Relaxed crystal structures

Li2Rh3B2 (Pbam), relaxed in r2SCAN+rVV10:
{"group": "Pbam", "cell": {"a": 5.743, "b": 9.417, "c": 2.823}, "sites": [["Li", "4g", 0.1611, 0.4264, 0], ["Rh", "2b", 0, 0, 0.5], ["Rh", "4h", 0.1652, 0.7209, 0.5], ["B", "4g", 0.0637, 0.1691, 0]]}

LaRh3B2 (P6/mmm), relaxed in r2SCAN+rVV10:
{"group": "P6/mmm", "cell": {"a": 5.475, "c": 3.125}, "sites": [["La", "1a", 0, 0, 0], ["Rh", "3g", 0.5, 0, 0.5], ["B", "2c", "1/3", "2/3", 0]]}

LuRh3B2 (P6/mmm), no spin, relaxed in r2SCAN+rVV10:
{"group": "P6/mmm", "cell": {"a": 5.341, "c": 3.099}, "sites": [["Lu", "1a", 0, 0, 0], ["Rh", "3g", 0.5, 0, 0.5], ["B", "2c", "1/3", "2/3", 0]]}

ThRh3B2 (P6/mmm), relaxed in r2SCAN+rVV10:
{"group": "P6/mmm", "cell": {"a": 5.4, "c": 3.212}, "sites": [["Th", "1a", 0, 0, 0], ["Rh", "3g", 0.5, 0, 0.5], ["B", "2c", "1/3", "2/3", 0]]}

RhB (P63/mmc), relaxed in r2SCAN+rVV10:
{"group": "P6_3/mmc", "cell": {"a": 3.357, "c": 4.113}, "sites": [["Rh", "2c", "1/3", "2/3", 0.25], ["B", "2a", 0, 0, 0]]}

ScRh3B2 (P6/mmm), relaxed in r2SCAN+rVV10:
{"group": "P6/mmm", "cell": {"a": 5.452, "c": 2.904}, "sites": [["Sc", "1a", 0, 0, 0], ["Rh", "3g", 0.5, 0, 0.5], ["B", "2c", "1/3", "2/3", 0]]}

LuRh3B2 (P6/mmm), relaxed in PBEsol:
{"group": "P6/mmm", "cell": {"a": 5.321, "c": 3.1}, "sites": [["Lu", "1a", 0, 0, 0], ["Rh", "3g", 0.5, 0, 0.5], ["B", "2c", "1/3", "2/3", 0]]}

Rh3PbB2 (P6/mmm), relaxed in r2SCAN+rVV10:
{"group": "P6/mmm", "cell": {"a": 5.62, "c": 2.923}, "sites": [["Pb", "1a", 0, 0, 0], ["Rh", "3g", 0.5, 0, 0.5], ["B", "2c", "1/3", "2/3", 0]]}
